Relaxed structures from a DFT study of these cases:
- interstitial B in Ni2Si (Pnma)
- B on Si's site in Ni2Si (Pnma)
- off-center B on Ni's site in Ni2Si (Pnma)

They can include metastable forms and reference structures, such as a clean host or a free molecule. Learned potentials proposed many of the starting structures, and made any amorphous part.

A periodic cell (BNi127Si64), relaxed in r2SCAN:
192
Lattice="0 0 -14.0234 -9.8574 -7.398 -7.0117 -9.8574 7.398 7.0117" pbc="T T T"
Ni -10.7 -6.46 -17.937
Ni -9.013 -4.615 -17.102
Si -11.283 -4.613 -16.72
Si -6.303 -4.618 -16.72
Ni -12.561 -2.774 -16.104
Ni -7.572 -2.771 -16.098
Ni -10.068 -6.464 -15.461
Ni -15.076 -2.769 -15.491
Ni -10.066 -2.775 -15.465
Ni -5.061 -2.791 -15.464
Si -8.806 -4.617 -14.831
Si -13.775 -0.937 -14.839
Si -8.797 -0.931 -14.838
Si -3.841 -0.922 -14.808
Ni -6.54 -4.611 -14.451
Ni -11.499 -0.936 -14.459
Ni -6.522 -0.939 -14.454
Ni -11.504 -4.618 -14.449
Ni -16.477 -0.93 -14.44
Ni -1.562 -0.907 -14.407
Ni -13.194 -2.775 -13.615
Ni -8.209 -2.774 -13.614
Si -10.894 -6.467 -13.227
Si -15.79 -2.772 -13.229
Si -10.912 -2.776 -13.227
Si -5.934 -2.774 -13.226
Ni -9.643 -4.612 -12.597
Ni -14.587 -0.919 -12.583
Ni -9.642 -0.94 -12.604
Ni -4.705 -0.924 -12.578
Ni -12.114 -4.618 -11.967
Ni -7.162 -4.609 -11.969
Ni -12.118 -0.95 -11.976
Ni -7.167 -0.939 -11.974
Ni -17.036 -0.907 -11.937
Ni -2.26 -0.898 -11.946
Si -13.365 -2.78 -11.324
Si -8.42 -2.778 -11.334
Si -18.288 0.934 -11.316
Si -13.338 0.912 -11.328
Si -8.413 0.892 -11.341
Si -3.528 0.943 -11.305
Ni -10.689 0.869 -10.976
Ni -10.684 -6.445 -10.949
Ni -15.637 -2.775 -10.94
Ni -10.692 -2.781 -10.944
Ni -5.747 -2.774 -10.936
Ni -15.604 0.928 -10.931
Ni -5.801 0.934 -10.921
Ni -9.013 -4.611 -10.101
Ni -13.947 -0.935 -10.103
Ni -9.002 -0.944 -10.109
Ni -4.089 -0.921 -10.091
Ni -9.025 2.735 -10.135
Ni -13.862 2.781 -10.093
Ni -4.162 2.786 -10.088
Si -11.406 2.67 -9.853
Si -11.281 -4.615 -9.708
Si -6.347 -4.619 -9.708
Si -16.211 -0.918 -9.711
Si -11.272 -0.948 -9.711
Si -6.362 -0.929 -9.71
Si -1.441 -0.909 -9.703
Si -6.458 2.799 -9.704
Ni -12.532 -2.777 -9.071
Ni -7.598 -2.779 -9.07
Ni -17.444 0.941 -9.075
Ni -12.522 0.873 -9.058
Ni -7.613 0.907 -9.064
Ni -2.69 0.945 -9.074
Ni -12.311 4.648 -9
Ni -7.95 4.621 -8.966
B -10.132 4.091 -8.934
Ni -10.066 -6.473 -8.459
Ni -14.993 -2.772 -8.462
Ni -10.067 -2.775 -8.451
Ni -5.139 -2.776 -8.45
Ni -10.057 0.891 -8.481
Ni -5.158 0.929 -8.445
Ni -14.968 0.959 -8.444
Si -8.823 -4.622 -7.811
Si -13.756 -0.921 -7.811
Si -8.818 -0.932 -7.816
Si -3.907 -0.918 -7.804
Si -13.635 2.777 -7.809
Si -8.881 2.798 -7.758
Si -3.924 2.782 -7.819
Si -8.932 6.43 -7.78
Ni -11.275 2.881 -7.503
Ni -11.483 -4.62 -7.421
Ni -6.55 -4.62 -7.418
Ni -16.391 -0.912 -7.439
Ni -11.48 -0.928 -7.421
Ni -6.546 -0.931 -7.417
Ni -1.631 -0.921 -7.429
Ni -6.596 2.779 -7.421
Ni -13.17 -2.772 -6.586
Ni -8.225 -2.773 -6.588
Ni -18.089 0.931 -6.599
Ni -13.126 0.927 -6.589
Ni -8.247 0.921 -6.59
Ni -3.314 0.932 -6.589
Ni -13.112 4.632 -6.59
Ni -8.19 4.635 -6.485
Si -10.893 -6.453 -6.188
Si -15.823 -2.77 -6.215
Si -10.897 -2.772 -6.202
Si -5.95 -2.775 -6.193
Si -15.813 0.939 -6.209
Si -10.862 0.944 -6.237
Si -5.973 0.922 -6.2
Si -10.862 4.653 -6.145
Ni -9.645 -4.614 -5.559
Ni -14.582 -0.922 -5.573
Ni -9.648 -0.924 -5.563
Ni -14.554 2.776 -5.591
Ni -4.729 2.767 -5.564
Ni -4.705 -0.919 -5.541
Ni -9.638 2.795 -5.528
Ni -9.646 6.477 -5.541
Ni -17.041 -0.9 -4.98
Ni -12.1 2.765 -5.001
Ni -12.129 -4.607 -4.926
Ni -7.173 -4.617 -4.927
Ni -12.13 -0.941 -4.94
Ni -7.172 -0.927 -4.926
Ni -2.23 -0.932 -4.948
Ni -7.182 2.761 -4.925
Si -13.419 -2.771 -4.306
Si -8.426 -2.772 -4.307
Si -13.367 0.918 -4.313
Si -8.438 0.92 -4.303
Si -3.47 0.919 -4.296
Si -18.264 0.961 -4.325
Si -13.328 4.624 -4.303
Si -8.434 4.626 -4.251
Ni -15.716 -2.773 -3.912
Ni -10.695 -2.773 -3.925
Ni -5.716 -2.777 -3.917
Ni -15.644 0.921 -3.914
Ni -10.716 0.919 -3.942
Ni -5.741 0.92 -3.921
Ni -10.724 4.629 -3.88
Ni -14.014 -0.928 -3.086
Ni -9.021 -0.931 -3.084
Ni -4.008 -0.947 -3.063
Ni -13.934 2.771 -3.096
Ni -9.03 2.762 -3.066
Ni -4.083 2.775 -3.087
Ni -9.019 6.489 -3.068
Si -16.314 -0.944 -2.693
Si -11.291 -0.931 -2.71
Si -6.298 -0.932 -2.701
Si -1.406 -0.859 -2.697
Si -11.316 2.762 -2.725
Si -6.351 2.767 -2.699
Ni -12.547 0.908 -2.07
Ni -7.587 0.907 -2.072
Ni -17.465 0.958 -2.049
Ni -2.667 0.953 -2.039
Ni -12.538 4.625 -2.04
Ni -7.595 4.622 -2.05
Ni -10.066 0.91 -1.461
Ni -15.015 0.914 -1.43
Ni -5.12 0.909 -1.441
Ni -10.064 4.629 -1.432
Si -13.76 2.767 -0.8
Si -8.818 2.766 -0.8
Si -3.903 2.778 -0.798
Si -8.814 6.479 -0.797
Ni -11.479 2.772 -0.446
Ni -6.539 2.766 -0.424
Ni -18.109 0.922 0.42
Ni -13.17 0.91 0.409
Ni -8.226 0.914 0.405
Ni -3.31 0.944 0.44
Ni -13.174 4.624 0.429
Ni -8.233 4.623 0.408
Si -15.843 0.92 0.809
Si -10.888 0.913 0.768
Si -5.954 0.916 0.806
Si -10.893 4.624 0.805
Ni -9.657 2.773 1.422
Ni -9.648 6.469 1.44
Ni -14.574 2.76 1.455
Ni -4.734 2.784 1.451
Ni -12.11 2.769 1.993
Ni -7.199 2.757 2.039
Si -13.296 4.62 2.723
Si -8.38 4.634 2.682
Ni -10.633 4.646 3.166
Ni -8.984 6.537 3.9

A periodic cell (BNi127Si64), relaxed in r2SCAN:
192
Lattice="0 0 -14.0234 -9.8574 -7.398 -7.0117 -9.8574 7.398 7.0117" pbc="T T T"
Ni -10.705 -6.476 -17.956
Ni -9.021 -4.627 -17.118
Si -11.291 -4.624 -16.736
Si -6.35 -4.627 -16.723
Ni -12.543 -2.776 -16.094
Ni -7.605 -2.776 -16.092
Ni -10.068 -6.474 -15.466
Ni -15.019 -2.769 -15.461
Ni -10.068 -2.776 -15.477
Ni -5.144 -2.779 -15.463
Si -8.817 -4.618 -14.841
Si -13.761 -0.925 -14.824
Si -8.81 -0.937 -14.843
Si -3.859 -0.93 -14.829
Ni -11.487 -4.612 -14.456
Ni -1.53 -0.993 -14.496
Ni -11.49 -0.945 -14.456
Ni -6.546 -4.617 -14.439
Ni -16.456 -0.922 -14.445
Ni -6.536 -0.931 -14.447
Ni -13.17 -2.773 -13.605
Ni -8.222 -2.778 -13.608
Si -10.919 -6.452 -13.233
Si -15.83 -2.769 -13.223
Si -10.892 -2.777 -13.224
Si -5.945 -2.774 -13.216
Ni -9.641 -4.623 -12.591
Ni -14.586 -0.923 -12.585
Ni -9.634 -0.933 -12.592
Ni -4.7 -0.923 -12.579
Ni -12.116 -4.618 -11.973
Ni -7.163 -4.601 -11.952
Ni -7.156 -0.958 -11.963
Ni -17.039 -0.924 -11.951
Ni -12.112 -0.932 -11.964
Ni -2.238 -0.913 -11.982
Si -8.376 0.875 -11.352
Si -13.364 -2.777 -11.323
Si -8.435 -2.778 -11.326
Si -18.292 0.921 -11.332
Si -13.341 0.917 -11.314
Si -3.501 0.929 -11.324
Ni -10.698 -6.464 -10.952
Ni -15.637 -2.773 -10.933
Ni -10.703 -2.78 -10.94
Ni -5.727 -2.772 -10.929
Ni -15.612 0.925 -10.935
Ni -10.701 0.908 -10.935
Ni -5.782 0.93 -10.939
Ni -9.024 -4.616 -10.098
Ni -13.957 -0.939 -10.1
Ni -9.008 -0.936 -10.102
Ni -4.07 -0.918 -10.095
Ni -8.949 2.669 -10.13
Ni -13.918 2.775 -10.104
Ni -4.109 2.775 -10.102
Si -11.295 -4.629 -9.717
Si -6.323 -4.611 -9.707
Si -16.22 -0.924 -9.706
Si -11.27 -0.94 -9.709
Si -6.339 -0.93 -9.711
Si -1.434 -0.915 -9.692
Si -11.445 2.713 -9.65
Si -6.387 2.777 -9.716
Ni -12.535 -2.778 -9.073
Ni -7.591 -2.778 -9.078
Ni -17.459 0.927 -9.084
Ni -12.551 0.858 -9.051
Ni -7.595 0.891 -9.052
Ni -2.677 0.933 -9.074
Ni -10.14 4.59 -9.109
Ni -7.636 4.634 -9.074
Ni -12.597 4.666 -9.054
Ni -10.059 -6.461 -8.471
Ni -10.065 -2.78 -8.459
Ni -10.084 0.92 -8.451
Ni -5.144 0.929 -8.45
Ni -15.002 -2.778 -8.443
Ni -5.119 -2.767 -8.432
Ni -14.995 0.943 -8.45
Si -8.816 -4.626 -7.812
Si -13.768 -0.927 -7.804
Si -8.831 -0.923 -7.814
Si -3.862 -0.919 -7.808
Si -13.717 2.783 -7.81
Si -8.907 2.825 -7.837
Si -3.906 2.786 -7.824
Si -8.91 6.407 -7.836
Ni -11.482 -4.628 -7.433
Ni -6.547 -4.616 -7.424
Ni -16.404 -0.918 -7.425
Ni -11.488 -0.935 -7.423
Ni -6.563 -0.926 -7.433
Ni -1.589 -0.943 -7.397
Ni -11.403 2.84 -7.408
Ni -6.601 2.784 -7.438
Ni -13.161 -2.776 -6.588
Ni -8.241 -2.774 -6.595
Ni -13.167 0.927 -6.581
Ni -8.264 0.947 -6.609
Ni -3.328 0.945 -6.601
Ni -18.06 0.951 -6.611
Ni -13.139 4.625 -6.575
Ni -8.239 4.619 -6.594
Si -10.884 -6.496 -6.233
Si -15.86 -2.772 -6.194
Si -10.888 -2.78 -6.212
Si -5.969 -2.772 -6.202
Si -15.806 0.928 -6.202
Si -10.892 0.932 -6.211
Si -5.991 0.936 -6.218
Si -10.864 4.637 -6.156
Ni -9.65 -4.638 -5.575
Ni -14.586 -0.936 -5.559
Ni -9.653 -0.92 -5.569
Ni -4.733 -0.915 -5.585
Ni -14.562 2.777 -5.558
Ni -9.64 2.79 -5.557
Ni -4.734 2.784 -5.572
Ni -9.635 6.462 -5.565
Ni -12.116 -4.623 -4.955
Ni -7.19 -0.916 -4.953
Ni -2.281 -0.891 -4.975
Ni -12.1 2.767 -4.951
Ni -7.183 -4.632 -4.946
Ni -17.057 -0.939 -4.948
Ni -12.12 -0.927 -4.949
Ni -7.184 2.776 -4.94
Si -13.365 -2.775 -4.307
Si -8.428 -2.776 -4.314
Si -13.35 0.922 -4.297
Si -8.438 0.93 -4.321
Si -3.505 0.943 -4.314
Si -18.263 0.964 -4.333
Si -13.313 4.629 -4.291
Si -8.431 4.626 -4.3
Ni -15.624 -2.763 -3.913
Ni -10.7 -2.776 -3.932
Ni -5.793 -2.773 -3.92
Ni -15.627 0.926 -3.921
Ni -10.707 0.93 -3.922
Ni -5.77 0.928 -3.932
Ni -10.714 4.627 -3.878
Ni -13.96 -0.923 -3.08
Ni -9.02 -0.922 -3.094
Ni -4.087 -0.908 -3.103
Ni -13.915 2.776 -3.076
Ni -9.02 2.777 -3.084
Ni -4.087 2.776 -3.085
Ni -9.018 6.473 -3.079
Si -1.44 -0.945 -2.81
Si -16.24 -0.914 -2.699
Si -11.291 -0.926 -2.711
Si -6.358 -0.921 -2.705
Si -11.29 2.771 -2.671
Si -6.358 2.777 -2.695
Ni -7.6 0.926 -2.08
Ni -2.66 0.912 -2.056
Ni -12.529 0.919 -2.046
Ni -17.436 0.983 -2.042
Ni -12.524 4.629 -2.029
Ni -7.608 4.625 -2.036
Ni -14.991 0.931 -1.426
Ni -10.065 0.921 -1.441
Ni -5.128 0.915 -1.449
Ni -10.067 4.624 -1.409
Si -13.717 2.787 -0.787
Si -8.808 2.773 -0.813
Si -3.897 2.772 -0.799
Si -8.821 6.478 -0.791
Ni -11.446 2.795 -0.379
Ni -6.548 2.772 -0.41
Ni -18.112 0.9 0.4
Ni -13.169 0.929 0.432
Ni -8.187 0.89 0.386
Ni -3.297 0.92 0.414
Ni -13.108 4.637 0.451
Ni -8.288 4.629 0.46
Si -15.842 0.924 0.806
Si -10.919 0.879 0.786
Si -5.94 0.924 0.803
Si -10.831 4.631 0.984
Ni -9.609 2.631 1.414
Ni -14.566 2.778 1.446
Ni -4.722 2.786 1.443
Ni -9.649 6.544 1.445
Ni -12.071 2.821 2.086
Ni -7.189 2.828 2.069
Si -13.406 4.644 2.696
Si -8.593 4.667 2.753
B -10.441 3.716 2.93
Ni -8.957 6.583 3.927

A periodic cell (BNi127Si64), relaxed in r2SCAN:
192
Lattice="0 0 -14.0234 -9.8574 -7.398 -7.0117 -9.8574 7.398 7.0117" pbc="T T T"
Ni -10.711 -6.478 -17.952
Ni -9.02 -4.631 -17.116
Si -11.294 -4.623 -16.731
Si -6.403 -4.643 -16.725
Ni -12.541 -2.774 -16.087
Ni -7.624 -2.774 -16.07
Ni -10.074 -6.476 -15.469
Ni -15.008 -2.774 -15.458
Ni -10.076 -2.774 -15.469
Ni -5.142 -2.774 -15.472
Si -8.825 -4.619 -14.833
Si -13.751 -0.926 -14.822
Si -8.825 -0.929 -14.833
Si -3.852 -0.93 -14.847
Ni -1.536 -0.988 -14.482
Ni -11.48 -4.619 -14.445
Ni -6.549 -4.622 -14.445
Ni -16.449 -0.931 -14.441
Ni -11.48 -0.929 -14.445
Ni -6.549 -0.927 -14.445
Ni -13.17 -2.774 -13.599
Ni -8.228 -2.774 -13.602
Si -10.893 -6.464 -13.225
Si -15.809 -2.774 -13.217
Si -10.897 -2.774 -13.218
Si -5.949 -2.774 -13.231
Ni -9.641 -4.615 -12.581
Ni -14.583 -0.917 -12.582
Ni -9.641 -0.934 -12.581
Ni -4.7 -0.926 -12.6
Ni -12.116 -4.624 -11.967
Ni -7.162 -4.6 -11.959
Ni -12.116 -0.925 -11.967
Ni -7.162 -0.949 -11.959
Ni -2.24 -0.915 -11.991
Ni -17.038 -0.931 -11.941
Si -13.356 -2.774 -11.314
Si -8.438 -2.774 -11.323
Si -18.296 0.912 -11.325
Si -13.347 0.94 -11.321
Si -8.39 0.88 -11.338
Si -3.493 0.929 -11.327
Ni -10.687 -6.452 -10.951
Ni -10.687 0.903 -10.951
Ni -15.626 -2.774 -10.922
Ni -10.711 -2.774 -10.933
Ni -5.726 -2.774 -10.95
Ni -15.629 0.914 -10.936
Ni -5.767 0.923 -10.936
Ni -9.023 -4.609 -10.092
Ni -13.936 -0.917 -10.096
Ni -9.023 -0.939 -10.092
Ni -4.059 -0.924 -10.113
Ni -8.889 2.661 -10.085
Ni -14.005 2.769 -10.107
Ni -4.098 2.77 -10.095
Si -11.212 2.734 -9.756
Si -11.297 -4.625 -9.711
Si -6.322 -4.608 -9.717
Si -16.21 -0.932 -9.695
Si -11.297 -0.923 -9.711
Si -6.322 -0.941 -9.717
Si -1.442 -0.919 -9.693
Si -6.378 2.767 -9.71
Ni -12.577 4.624 -9.151
Ni -12.536 -2.774 -9.065
Ni -7.593 -2.774 -9.08
Ni -17.469 0.908 -9.073
Ni -2.676 0.927 -9.064
Ni -12.524 0.954 -9.078
Ni -10.1 4.624 -9.148
Ni -7.567 0.853 -9.04
Ni -7.617 4.624 -9.04
Ni -10.053 -6.458 -8.463
Ni -10.065 -2.774 -8.452
Ni -5.128 -2.774 -8.467
Ni -10.053 0.91 -8.463
Ni -15.004 -2.774 -8.428
Ni -14.996 0.927 -8.446
Ni -5.132 0.933 -8.439
Si -8.813 -4.619 -7.807
Si -13.753 -0.923 -7.811
Si -8.813 -0.929 -7.807
Si -3.872 -0.92 -7.824
Si -13.709 2.779 -7.835
Si -8.902 2.84 -7.818
Si -3.893 2.776 -7.81
Si -8.902 6.407 -7.818
Ni -11.393 2.837 -7.47
Ni -11.483 -4.627 -7.43
Ni -6.54 -4.617 -7.433
Ni -16.432 -0.927 -7.416
Ni -11.483 -0.921 -7.43
Ni -6.54 -0.931 -7.433
Ni -1.601 -0.948 -7.382
Ni -6.592 2.78 -7.43
Ni -13.162 -2.774 -6.585
Ni -8.23 -2.774 -6.591
Ni -18.08 0.945 -6.605
Ni -13.158 0.925 -6.599
Ni -3.292 0.921 -6.581
Ni -8.265 0.95 -6.606
Ni -13.128 4.624 -6.622
Ni -8.219 4.624 -6.566
Si -10.886 -6.492 -6.225
Si -15.882 -2.774 -6.183
Si -10.892 -2.774 -6.212
Si -5.95 -2.774 -6.211
Si -15.819 0.923 -6.204
Si -10.886 0.943 -6.225
Si -5.998 0.935 -6.21
Si -10.868 4.624 -6.17
Ni -9.656 -4.63 -5.573
Ni -14.588 -0.937 -5.568
Ni -9.656 -0.918 -5.573
Ni -4.725 -0.906 -5.582
Ni -14.558 2.776 -5.588
Ni -9.64 2.793 -5.559
Ni -4.725 2.767 -5.57
Ni -9.64 6.454 -5.559
Ni -12.119 -4.62 -4.954
Ni -7.199 -4.648 -4.966
Ni -12.119 -0.929 -4.954
Ni -7.199 -0.9 -4.966
Ni -12.098 2.764 -4.979
Ni -17.054 -0.957 -4.939
Ni -2.235 -1.044 -4.875
Ni -7.181 2.781 -4.929
Si -3.707 -2.774 -4.371
Si -13.364 -2.774 -4.304
Si -8.425 -2.774 -4.311
Si -13.35 0.921 -4.316
Si -8.438 0.937 -4.313
Si -3.49 0.91 -4.309
Si -18.248 0.969 -4.326
Si -13.317 4.624 -4.327
Si -8.432 4.624 -4.281
Ni -15.62 -2.774 -3.905
Ni -10.698 -2.774 -3.928
Ni -5.892 -2.774 -3.907
Ni -15.624 0.926 -3.924
Ni -10.711 0.929 -3.929
Ni -5.771 0.935 -3.924
Ni -10.72 4.624 -3.891
Ni -13.955 -0.92 -3.084
Ni -9.02 -0.917 -3.093
Ni -4.147 -0.92 -3.095
Ni -13.916 2.774 -3.101
Ni -9.028 2.779 -3.071
Ni -4.079 2.766 -3.085
Ni -9.028 6.468 -3.071
Si -16.236 -0.917 -2.698
Si -11.294 -0.925 -2.708
Si -6.403 -0.905 -2.701
Si -1.354 -0.885 -2.745
Si -11.299 2.769 -2.681
Si -6.352 2.781 -2.683
Ni -12.533 0.922 -2.052
Ni -7.612 0.942 -2.061
Ni -2.666 0.895 -2.066
Ni -12.529 4.624 -2.051
Ni -17.424 0.997 -2.028
Ni -7.616 4.624 -2.016
Ni -14.989 0.916 -1.428
Ni -10.074 0.927 -1.445
Ni -5.139 0.923 -1.435
Ni -10.079 4.624 -1.428
Si -13.73 2.77 -0.812
Si -8.845 2.777 -0.778
Si -3.896 2.773 -0.799
Si -8.845 6.471 -0.778
Ni -11.458 2.798 -0.371
Ni -6.574 2.777 -0.404
Ni -18.122 0.899 0.406
Ni -13.149 0.929 0.43
Ni -8.222 0.904 0.407
Ni -3.301 0.924 0.413
Ni -13.167 4.624 0.399
Ni -8.332 4.624 0.501
Si -15.856 0.914 0.802
Si -10.893 0.916 0.799
Si -5.961 0.927 0.808
Si -10.856 4.624 0.948
Ni -14.582 2.755 1.429
Ni -4.731 2.786 1.444
Ni -9.645 2.717 1.476
Ni -9.645 6.53 1.476
Ni -7.196 2.807 2.073
Ni -12.093 2.894 2.137
Si -8.616 4.624 2.799
B -11.392 4.624 3.153
Ni -8.889 6.586 3.938
